Relaxed structures: P-31m CdAs2O6(10-10) on R-3c Al2O3(01-12)

1 cell of CdAs2O6(10-10) on 1 of Al2O3(01-12), with [1-210] along [2-1-10]; the film is strained by +4.9% and −2.0% in the plane and −0.1% along its normal. The learned potential PET-MAD placed the film on the substrate, for up to three pairs of terminations. DFT then relaxed up to 6 Å on each side of the interface, with the rest of the substrate held and the rest of the film rigid, and the same atoms of each slab alone.

The interface (20 Al, 10 As, 5 Cd and 60 O atoms), relaxed in r2SCAN+rVV10:
95
Lattice="4.7491 0 0 0 5.1145 0 0 0 51.84" pbc="T T F"
O 3.141 1.017 6.797
O 3.983 3.575 6.799
Al 4.614 0.123 7.206
Al 2.51 2.68 7.206
O 0.93 1.597 7.712
O 1.445 4.154 7.712
Al 2.357 0.474 8.487
Al 0.019 3.032 8.488
O 3.11 2.291 8.936
O 4.014 4.849 8.937
O 1.638 0.562 10.213
O 0.736 3.118 10.214
Al 2.376 2.348 10.599
Al 4.748 4.905 10.6
O 3.829 1.233 11.307
O 3.295 3.791 11.307
Al 2.375 0.119 12.015
Al 0 2.676 12.015
O 1.647 1.909 12.37
O 0.727 4.466 12.37
O 3.102 0.206 13.716
O 4.022 2.763 13.716
Al 2.375 1.996 14.071
Al 0 4.553 14.071
O 0.92 0.881 14.779
O 1.454 3.438 14.779
Al 0 2.323 15.487
Al 2.375 4.881 15.487
O 3.102 1.556 15.842
O 4.022 4.114 15.842
O 0.727 2.411 17.187
O 1.647 4.968 17.187
Al 2.375 1.643 17.543
Al 0 4.201 17.543
O 3.831 0.528 18.246
O 3.297 3.085 18.252
Al 4.746 1.972 18.971
Al 2.377 4.525 18.955
O 1.646 1.206 19.309
O 0.735 3.758 19.339
O 3.105 4.627 20.649
O 4.034 2.028 20.663
Al 2.38 1.265 20.992
Al 0.003 3.882 21.046
O 0.977 0.179 21.766
O 1.51 2.683 21.8
Al 2.414 4.122 22.441
Al 0.047 1.715 22.485
O 4.079 3.422 22.712
O 3.176 0.816 22.837
O 0.27 1.25 24.277
O 2.22 4.244 24.282
As 3.544 0.291 24.535
O 2.884 1.307 25.837
Cd 1.161 2.845 25.771
O 4.231 4.399 25.888
As 3.56 0.301 27.268
O 0.285 1.353 27.424
O 2.073 4.388 27.428
O 2.673 1.355 28.47
O 4.442 4.398 28.498
As 1.185 0.318 28.651
O 0.582 1.359 30.037
Cd 3.561 2.881 30.037
O 1.791 4.399 30.04
As 1.188 0.327 31.43
O 2.682 1.364 31.611
O 4.441 4.407 31.602
O 0.309 1.36 32.666
O 2.07 4.401 32.658
As 3.563 0.326 32.84
O 2.957 1.359 34.23
Cd 1.186 2.881 34.23
O 4.165 4.399 34.233
As 3.563 0.327 35.623
O 0.307 1.364 35.803
O 2.066 4.407 35.795
O 2.684 1.36 36.858
O 4.444 4.401 36.851
As 1.189 0.326 37.033
O 0.582 1.359 38.423
Cd 3.561 2.881 38.423
O 1.791 4.399 38.426
As 1.189 0.335 39.806
O 2.687 1.361 39.947
O 4.45 4.415 40.025
O 0.307 1.424 40.984
O 2.081 4.461 41.096
As 3.571 0.397 41.231
O 2.933 1.505 42.548
Cd 1.106 2.947 42.515
O 4.266 4.612 42.661
As 3.821 0.745 43.965
O 0.336 1.783 44.188
O 2.892 0.01 45.043

The strained slab of P-31m CdAs2O6(10-10) alone (10 As, 5 Cd and 30 O atoms), relaxed in r2SCAN+rVV10:
45
Lattice="4.7491 0 0 0 5.1145 0 0 0 35.84" pbc="T T F"
O 2.858 0.006 7.125
O 0.321 1.778 7.951
As 3.805 0.741 8.188
O 4.262 4.616 9.491
O 2.931 1.512 9.611
Cd 1.1 2.944 9.626
As 3.566 0.398 10.923
O 2.082 4.458 11.063
O 0.299 1.426 11.174
O 4.45 4.418 12.127
O 2.68 1.361 12.207
As 1.185 0.338 12.345
O 0.576 1.364 13.73
Cd 3.554 2.885 13.73
O 1.784 4.404 13.733
As 1.182 0.332 15.123
O 2.675 1.368 15.303
O 4.434 4.412 15.295
O 0.303 1.365 16.358
O 2.063 4.406 16.351
As 3.557 0.331 16.533
O 2.951 1.364 17.923
Cd 1.18 2.885 17.923
O 4.159 4.404 17.926
As 3.557 0.332 19.315
O 0.301 1.368 19.496
O 2.06 4.412 19.488
O 4.438 4.406 20.543
O 2.677 1.365 20.551
As 1.183 0.331 20.725
O 0.576 1.364 22.115
Cd 3.554 2.885 22.115
O 1.784 4.404 22.118
As 1.182 0.34 23.499
O 2.681 1.366 23.64
O 4.444 4.42 23.717
O 0.3 1.429 24.677
O 2.075 4.466 24.789
As 3.564 0.402 24.924
O 2.926 1.51 26.241
Cd 1.1 2.952 26.208
O 4.26 4.617 26.353
As 3.814 0.749 27.658
O 0.329 1.787 27.881
O 2.885 0.014 28.735
